Relaxed crystal structures

ZrTa2O7 (R-3m), relaxed in r2SCAN+rVV10:
{"group": "R-3m", "cell": {"a": 3.56, "c": 28.942}, "sites": [["Zr", "3a", 0, 0, 0], ["Ta", "6c", 0, 0, 0.4343], ["O", "3b", 0, 0, 0.5], ["O", "6c", 0, 0, 0.0758], ["O", "6c", 0, 0, 0.2231], ["O", "6c", 0, 0, 0.3593]]}

ZrTa2O7 (C2/c), relaxed in r2SCAN+rVV10:
{"group": "C2/c", "cell": {"a": 17.729, "b": 4.89, "c": 5.609, "beta": 91.56}, "sites": [["Zr", "4c", 0.25, 0.25, 0], ["Ta", "8f", 0.0975, 0.2503, 0.3234], ["O", "4e", 0, 0.0994, 0.25], ["O", "8f", 0.0761, 0.5494, 0.0904], ["O", "8f", 0.143, 0.0581, 0.0053], ["O", "8f", 0.2059, 0.4141, 0.3088]]}

ZrTa2O7 (Pnna), relaxed in r2SCAN+rVV10:
{"group": "Pnna", "cell": {"a": 5.654, "b": 17.72, "c": 4.859}, "sites": [["Zr", "4d", 0.9613, 0.25, 0.25], ["Ta", "8e", 0.3042, 0.0976, 0.2527], ["O", "4c", 0.25, 0, 0.0917], ["O", "8e", 0.0558, 0.0731, 0.5269], ["O", "8e", 0.0078, 0.1473, 0.0308], ["O", "8e", 0.2635, 0.2009, 0.4505]]}

ZrTa2O7 (Cm), relaxed in r2SCAN+rVV10:
{"group": "Cm", "cell": {"a": 20.83, "b": 3.857, "c": 12.093, "beta": 119.55}, "sites": [["Ta", "2a", 0, 0, 0], ["Ta", "2a", 0.1849, 0, 0.0051], ["Ta", "2a", 0.8168, 0, -0.001], ["Ta", "2a", 0.1051, 0, 0.3642], ["Ta", "2a", 0.8946, 0, 0.6345], ["Zr", "2a", 0.2912, 0, 0.3698], ["Ta", "2a", 0.7096, 0, 0.6307], ["Zr", "2a", 0.9221, 0, 0.3644], ["Zr", "2a", 0.0801, 0, 0.6395], ["O", "2a", 0.0004, 0.5, 0.0019], ["O", "2a", 0.2112, 0.5, 0.0024], ["O", "2a", 0.7891, 0.5, -0.0108], ["O", "2a", 0.1239, 0.5, 0.4175], ["O", "2a", 0.8769, 0.5, 0.5943], ["O", "2a", 0.3296, 0.5, 0.4175], ["O", "2a", 0.68, 0.5, 0.5944], ["O", "2a", 0.8989, 0.5, 0.3747], ["O", "2a", 0.1078, 0.5, 0.6284], ["O", "2a", 0.0992, 0, 0.017], ["O", "2a", 0.8996, 0, -0.02], ["O", "2a", 0.0441, 0, 0.1927], ["O", "2a", 0.9519, 0, 0.8072], ["O", "2a", 0.2478, 0, 0.1876], ["O", "2a", 0.7549, 0, 0.8019], ["O", "2a", 0.8723, 0, 0.1765], ["O", "2a", 0.1287, 0, 0.8225], ["O", "2a", 0.1993, 0, 0.3793], ["O", "2a", 0.7927, 0, 0.6105], ["O", "2a", 0.031, 0, 0.4251], ["O", "2a", 0.972, 0, 0.5851]]}

ZrTa2O7 (P21/c), relaxed in r2SCAN+rVV10:
{"group": "P2_1/c", "cell": {"a": 17.556, "b": 4.975, "c": 5.427, "beta": 95.01}, "sites": [["Zr", "4e", 0.4325, 0.0283, 0.7464], ["Ta", "4e", 0.0775, -0.0037, 0.8455], ["Ta", "4e", 0.2743, -0.0066, 0.0588], ["O", "4e", 0.0322, 0.8229, 0.1633], ["O", "4e", 0.099, 0.3053, 0.0748], ["O", "4e", 0.1761, 0.8498, 0.9428], ["O", "4e", 0.2526, 0.3048, 0.8264], ["O", "4e", 0.3257, 0.8137, 0.7441], ["O", "4e", 0.3801, 0.1585, 0.0689], ["O", "4e", 0.4842, 0.7548, 0.5225]]}

ZrTa2O7 (P21/c), relaxed in r2SCAN+rVV10:
{"group": "P2_1/c", "cell": {"a": 35.125, "b": 4.97, "c": 5.439, "beta": 94.98}, "sites": [["Zr", "4e", 0.3927, 0.5309, 0.1275], ["Zr", "4e", 0.46, 0.4648, 0.6442], ["Ta", "4e", 0.0386, 0.9971, 0.8451], ["Ta", "4e", 0.1378, 0.997, 0.0387], ["Ta", "4e", 0.2151, 0.4965, 0.229], ["Ta", "4e", 0.3135, 0.4927, 0.4411], ["O", "4e", 0.0162, 0.8231, 0.1634], ["O", "4e", 0.0493, 0.3067, 0.0735], ["O", "4e", 0.0882, 0.8563, 0.9418], ["O", "4e", 0.1271, 0.3066, 0.81], ["O", "4e", 0.1603, 0.823, 0.7206], ["O", "4e", 0.1926, 0.3225, 0.5469], ["O", "4e", 0.2259, 0.805, 0.4589], ["O", "4e", 0.2644, 0.3494, 0.3258], ["O", "4e", 0.3028, 0.8039, 0.2078], ["O", "4e", 0.3392, 0.3131, 0.1271], ["O", "4e", 0.3664, 0.6572, 0.4506], ["O", "4e", 0.4192, 0.2613, 0.9004], ["O", "4e", 0.4343, 0.7556, 0.8566], ["O", "4e", 0.492, 0.2951, 0.3625]]}

Zr2Ta6O19 (P63/mcm), relaxed in r2SCAN+rVV10:
{"group": "P6_3/mcm", "cell": {"a": 6.21, "c": 19.811}, "sites": [["Zr", "4d", "1/3", "2/3", 0], ["Ta", "12k", 0.358, 0, 0.1551], ["O", "12k", 0.7561, 0, 0.154], ["O", "12k", 0.4053, 0, 0.0538], ["O", "6g", 0.4085, 0, 0.25], ["O", "8h", "1/3", "2/3", 0.1448]]}

ZrTa2O7 (Pnma), relaxed in r2SCAN+rVV10:
{"group": "Pnma", "cell": {"a": 5.598, "b": 17.546, "c": 4.707}, "sites": [["Zr", "4c", 0.1415, 0.25, 0.9752], ["Ta", "8d", 0.8318, 0.0793, -0.0038], ["O", "8d", 0.1212, 0.0255, 0.7723], ["O", "8d", 0.1142, 0.1106, 0.2258], ["O", "8d", 0.8576, 0.1711, 0.7971], ["O", "4c", 0.4333, 0.25, 0.1924]]}

ZrTa2O7 (Ima2), relaxed in r2SCAN+rVV10:
{"group": "Ima2", "cell": {"a": 17.804, "b": 4.841, "c": 5.666}, "sites": [["Zr", "4a", 0, 0, 0], ["Ta", "8c", 0.1518, 0.0025, 0.3403], ["O", "4b", 0.25, 0.6598, 0.815], ["O", "8c", 0.0488, 0.2024, 0.301], ["O", "8c", 0.1017, 0.726, 0.552], ["O", "8c", 0.1759, 0.2388, 0.5832]]}

ZrTa2O7 (Pnma), relaxed in r2SCAN+rVV10:
{"group": "Pnma", "cell": {"a": 5.61, "b": 17.87, "c": 4.886}, "sites": [["Zr", "4a", 0, 0, 0], ["Ta", "8d", 0.3322, 0.1515, 0], ["O", "4c", 0.2904, 0.25, 0.8531], ["O", "8d", 0.1005, 0.172, 0.2945], ["O", "8d", 0.0157, 0.1065, 0.8067], ["O", "8d", 0.3125, 0.0435, 0.164]]}

ZrTa2O7 (P-1), relaxed in r2SCAN+rVV10:
{"group": "P-1", "cell": {"a": 9.31, "b": 4.821, "c": 5.574, "alpha": 90.22, "beta": 89.48, "gamma": 76.61}, "sites": [["Ta", "1d", 0.5, 0, 0], ["Ta", "1h", 0.5, 0.5, 0.5], ["Zr", "2i", 0.1864, 0.1313, 0.3114], ["Ta", "2i", 0.1955, 0.6366, 0.8119], ["O", "2i", 0.9793, 0.0963, 0.2489], ["O", "2i", 0.1579, 0.4856, 0.1028], ["O", "2i", 0.158, 0.3503, 0.6107], ["O", "2i", 0.305, 0.9068, -0.0081], ["O", "2i", 0.3052, 0.7651, 0.5037], ["O", "2i", 0.4254, 0.2194, 0.2944], ["O", "2i", 0.426, 0.3492, 0.7968]]}

ZrTa2O7 (P21/c), relaxed in r2SCAN:
{"group": "P2_1/c", "cell": {"a": 35.313, "b": 4.985, "c": 5.463, "beta": 95.45}, "sites": [["Zr", "4e", 0.3929, 0.5304, 0.1252], ["Zr", "4e", 0.4601, 0.465, 0.6428], ["Ta", "4e", 0.0385, 0.9974, 0.8474], ["Ta", "4e", 0.1381, 0.9973, 0.0354], ["Ta", "4e", 0.2151, 0.4969, 0.2303], ["Ta", "4e", 0.3141, 0.4935, 0.4346], ["O", "4e", 0.0163, 0.8214, 0.1633], ["O", "4e", 0.0489, 0.3042, 0.0787], ["O", "4e", 0.0883, 0.8613, 0.9413], ["O", "4e", 0.1277, 0.3041, 0.8039], ["O", "4e", 0.1603, 0.8213, 0.7197], ["O", "4e", 0.1929, 0.3209, 0.5458], ["O", "4e", 0.2257, 0.8028, 0.4629], ["O", "4e", 0.2647, 0.3546, 0.3245], ["O", "4e", 0.3036, 0.8015, 0.1984], ["O", "4e", 0.3396, 0.3112, 0.1235], ["O", "4e", 0.3669, 0.6588, 0.4456], ["O", "4e", 0.4194, 0.2622, 0.9003], ["O", "4e", 0.4346, 0.7572, 0.851], ["O", "4e", 0.4918, 0.2969, 0.3611]]}

ZrTa2O7 (P1), relaxed in r2SCAN+rVV10:
{"group": "P1", "cell": {"a": 6.28, "b": 6.207, "c": 25.728, "alpha": 92.61, "beta": 84.88, "gamma": 120.81}, "sites": [["Zr", "1a", 0.267, 0.667, 0.199], ["Zr", "1a", 0.6084, 0.3361, 0.1801], ["Zr", "1a", 0.124, 0.6657, 0.5803], ["Zr", "1a", 0.4585, 0.3258, 0.5622], ["Zr", "1a", 0.101, -0.0037, 0.6896], ["Zr", "1a", 0.041, 0.6682, 0.8169], ["Zr", "1a", 0.3776, 0.3272, 0.7987], ["Ta", "1a", 0.3121, -0.0019, 0.0728], ["Ta", "1a", 0.98, 0.3646, 0.0714], ["Ta", "1a", 0.6109, 0.643, 0.0721], ["Ta", "1a", 0.5487, 0.0039, 0.3072], ["Ta", "1a", 0.8908, 0.6387, 0.3072], ["Ta", "1a", 0.2589, 0.3579, 0.3067], ["Ta", "1a", 0.4908, -0.0069, 0.4539], ["Ta", "1a", 0.8462, 0.642, 0.4543], ["Ta", "1a", 0.201, 0.3619, 0.454], ["Ta", "1a", 0.7508, 0.3562, 0.6893], ["Ta", "1a", 0.389, 0.6351, 0.6898], ["Ta", "1a", 0.3445, 0.0028, 0.9241], ["Ta", "1a", 0.6737, 0.6349, 0.9256], ["Ta", "1a", 0.0442, 0.3582, 0.9249], ["O", "1a", 0.3308, 0.0008, -0.0014], ["O", "1a", -0.0037, 0.4134, -0.0023], ["O", "1a", 0.659, 0.5877, -0.0008], ["O", "1a", 0.7559, 0.0075, 0.0684], ["O", "1a", 0.969, 0.7543, 0.0803], ["O", "1a", 0.2363, 0.2697, 0.0743], ["O", "1a", 0.3213, 0.6815, 0.0658], ["O", "1a", 0.6352, 0.3292, 0.0897], ["O", "1a", 0.3392, -0.0271, 0.1497], ["O", "1a", 0.9801, 0.4169, 0.1483], ["O", "1a", 0.5376, 0.6172, 0.1492], ["O", "1a", 0.5388, 0.0272, 0.23], ["O", "1a", 0.8973, 0.5864, 0.2299], ["O", "1a", 0.3354, 0.3858, 0.2295], ["O", "1a", 0.1248, -0.0037, 0.3071], ["O", "1a", 0.8989, 0.2488, 0.3071], ["O", "1a", 0.6411, 0.7458, 0.3068], ["O", "1a", 0.2341, 0.668, 0.2897], ["O", "1a", 0.5583, 0.3282, 0.3065], ["O", "1a", 0.4606, -0.0018, 0.3805], ["O", "1a", 0.8642, 0.5884, 0.3808], ["O", "1a", 0.2753, 0.4063, 0.3804], ["O", "1a", 0.073, 0.0001, 0.4548], ["O", "1a", 0.8407, 0.2444, 0.4538], ["O", "1a", 0.5886, 0.741, 0.4539], ["O", "1a", 0.1733, 0.6669, 0.4538], ["O", "1a", 0.498, 0.3266, 0.4717], ["O", "1a", 0.4046, -0.0338, 0.531], ["O", "1a", 0.8409, 0.6074, 0.5316], ["O", "1a", 0.199, 0.4147, 0.5312], ["O", "1a", 0.1934, 0.0289, 0.6093], ["O", "1a", 0.7317, 0.3785, 0.6142], ["O", "1a", 0.388, 0.5673, 0.6142], ["O", "1a", 0.5101, -0.0032, 0.6896], ["O", "1a", 0.7361, 0.732, 0.6879], ["O", "1a", 0.0034, 0.2645, 0.6912], ["O", "1a", 0.0918, 0.6625, 0.6671], ["O", "1a", 0.4104, 0.3317, 0.712], ["O", "1a", 0.102, -0.0381, 0.7697], ["O", "1a", 0.7648, 0.4279, 0.7648], ["O", "1a", 0.2971, 0.617, 0.765], ["O", "1a", 0.3246, 0.0317, 0.8474], ["O", "1a", 0.667, 0.5767, 0.8487], ["O", "1a", 0.1213, 0.3839, 0.8476], ["O", "1a", 0.8965, -0.0074, 0.9278], ["O", "1a", 0.6871, 0.2483, 0.9167], ["O", "1a", 0.4167, 0.7288, 0.9227], ["O", "1a", 0.0197, 0.6729, 0.907], ["O", "1a", 0.3316, 0.3169, 0.9321]]}

ZrTa2O7 (P21/c), relaxed in r2SCAN+rVV10:
{"group": "P2_1/c", "cell": {"a": 4.803, "b": 5.26, "c": 16.392, "beta": 104.79}, "sites": [["Zr", "4e", 0.2428, 0.2254, 0.2485], ["Ta", "4e", 0.0591, 0.687, 0.5844], ["Ta", "4e", 0.395, 0.6733, 0.9043], ["O", "4e", 0.0267, 0.0178, 0.3394], ["O", "4e", 0.1294, 0.5063, 0.3333], ["O", "4e", 0.1938, 0.6309, 0.4786], ["O", "4e", 0.2727, 0.1264, 0.4869], ["O", "4e", 0.3082, 0.1227, 0.123], ["O", "4e", 0.3714, 0.6492, 0.7651], ["O", "4e", 0.4346, 0.6538, 0.1228]]}
